Relaxed structures: Fm-3m Cu(100) on I4/mmm MoSi2(001)

8 cells of Cu(100) on 5 of MoSi2(001), with [010] along [120]; the film is strained by +0.2% and +0.2% in the plane and −0.2% along its normal. The learned potential PET-MAD placed the film on the substrate, for up to three pairs of terminations. DFT then relaxed up to 6 Å on each side of the interface, with the rest of the substrate held and the rest of the film rigid, and the same atoms of each slab alone.

The interface (Cu56Mo15Si30), relaxed in r2SCAN+rVV10:
101
Lattice="3.1979 6.3958 0 -6.3958 3.1979 0 0 0 35.84" pbc="T T F"
Si -1.597 1.596 6.693
Si -4.794 4.794 6.693
Si -1.597 4.794 6.693
Si 1.601 4.794 6.693
Si -1.596 7.992 6.693
Mo -3.198 3.196 7.933
Mo 0 3.196 7.933
Mo -3.198 6.394 7.933
Mo 0 6.394 7.933
Mo 3.198 6.394 7.933
Si -1.599 1.598 9.188
Si -4.796 4.795 9.188
Si -1.599 4.795 9.188
Si 1.599 4.795 9.188
Si -1.598 7.993 9.188
Si 0 0 10.492
Si -3.198 3.198 10.492
Si 0 3.198 10.492
Si -3.198 6.396 10.492
Si 0 6.396 10.492
Mo -1.599 1.599 11.764
Mo -4.797 4.797 11.764
Mo -1.599 4.797 11.764
Mo 1.599 4.797 11.764
Mo -1.599 7.995 11.764
Si -6.39 3.2 13.052
Si -3.201 3.204 13.052
Si 0.003 3.191 13.052
Si -3.204 6.393 13.052
Si 0 6.396 13.06
Si -1.616 1.596 14.36
Si -4.797 4.796 14.373
Si -1.582 4.798 14.36
Si 1.597 4.813 14.36
Si -1.597 7.977 14.36
Mo 0.001 0.009 15.655
Mo -3.209 3.198 15.655
Mo 0.011 3.196 15.655
Mo -3.199 6.383 15.655
Mo 0 6.394 15.699
Si -1.539 1.673 16.829
Si -1.66 4.722 16.829
Si 1.674 4.734 16.829
Si -1.672 8.053 16.829
Si -4.799 4.795 16.94
Cu -3.12 1.759 18.442
Cu -0.076 4.633 18.439
Cu 1.76 6.318 18.438
Cu -1.763 6.472 18.442
Cu -0.097 2.17 18.6
Cu -5.373 3.1 18.598
Cu -3.106 4.221 18.596
Cu -4.226 6.486 18.599
Cu -1.608 3.191 20.342
Cu -0.003 6.388 20.328
Cu -3.207 7.991 20.342
Cu -4.801 4.789 20.416
Cu -0.779 0.817 20.529
Cu -4.028 2.414 20.529
Cu 0.813 3.962 20.529
Cu -2.429 5.569 20.528
Cu -2.412 1.582 22.203
Cu -0.014 2.405 22.229
Cu -5.617 3.183 22.228
Cu -3.197 3.976 22.227
Cu -0.8 4.799 22.203
Cu 1.582 5.595 22.203
Cu -3.99 6.396 22.227
Cu -1.596 7.181 22.203
Cu -0.806 0.792 23.957
Cu -4.004 2.391 23.957
Cu -1.606 3.191 23.957
Cu 0.793 3.99 23.957
Cu -4.804 4.789 23.957
Cu -2.405 5.589 23.957
Cu -0.007 6.388 23.957
Cu -3.205 7.987 23.957
Cu -2.405 1.593 25.706
Cu -0.007 2.392 25.706
Cu -5.603 3.192 25.706
Cu -3.204 3.991 25.706
Cu -0.806 4.791 25.706
Cu 1.592 5.59 25.706
Cu -4.004 6.39 25.706
Cu -1.606 7.189 25.706
Cu -0.808 0.792 27.48
Cu -4.005 2.39 27.48
Cu -1.607 3.19 27.48
Cu 0.791 3.99 27.48
Cu -4.805 4.789 27.48
Cu -2.407 5.588 27.48
Cu -0.008 6.388 27.48
Cu -3.206 7.987 27.48
Cu -2.407 1.591 29.194
Cu -0.009 2.391 29.194
Cu -5.605 3.19 29.194
Cu -3.207 3.99 29.194
Cu -0.808 4.789 29.194
Cu 1.59 5.589 29.194
Cu -4.006 6.388 29.194
Cu -1.608 7.188 29.194

The strained slab of Fm-3m Cu(100) alone (Cu56), relaxed in r2SCAN+rVV10:
56
Lattice="3.1979 6.3958 0 -6.3958 3.1979 0 0 0 24" pbc="T T F"
Cu -2.409 1.587 6.669
Cu -0.011 2.386 6.67
Cu -5.607 3.186 6.67
Cu -3.208 3.986 6.67
Cu -0.81 4.785 6.67
Cu 1.589 5.585 6.67
Cu -4.008 6.384 6.67
Cu -1.61 7.183 6.67
Cu -0.81 0.788 8.409
Cu -4.008 2.386 8.409
Cu -1.61 3.186 8.409
Cu 0.789 3.986 8.409
Cu -4.807 4.785 8.409
Cu -2.409 5.584 8.409
Cu -0.011 6.384 8.409
Cu -3.208 7.983 8.409
Cu -2.409 1.587 10.213
Cu -0.01 2.387 10.213
Cu -5.607 3.186 10.213
Cu -3.208 3.985 10.213
Cu -0.81 4.785 10.213
Cu 1.588 5.584 10.213
Cu -4.008 6.384 10.213
Cu -1.609 7.183 10.213
Cu -0.81 0.787 12
Cu -4.008 2.386 12
Cu -1.609 3.186 12
Cu 0.789 3.985 12
Cu -4.807 4.785 12
Cu -2.409 5.584 12
Cu -0.01 6.384 12
Cu -3.208 7.983 12
Cu -2.408 1.588 13.75
Cu -0.01 2.388 13.75
Cu -5.606 3.187 13.75
Cu -3.208 3.986 13.75
Cu -0.809 4.786 13.75
Cu 1.589 5.585 13.75
Cu -4.007 6.385 13.75
Cu -1.609 7.184 13.75
Cu -0.811 0.787 15.524
Cu -4.009 2.386 15.524
Cu -1.61 3.185 15.524
Cu 0.788 3.985 15.524
Cu -4.808 4.784 15.524
Cu -2.41 5.584 15.524
Cu -0.011 6.383 15.524
Cu -3.209 7.982 15.524
Cu -2.41 1.587 17.238
Cu -0.012 2.386 17.238
Cu -5.608 3.186 17.238
Cu -3.21 3.985 17.238
Cu -0.811 4.785 17.238
Cu 1.587 5.584 17.238
Cu -4.009 6.384 17.238
Cu -1.611 7.183 17.238
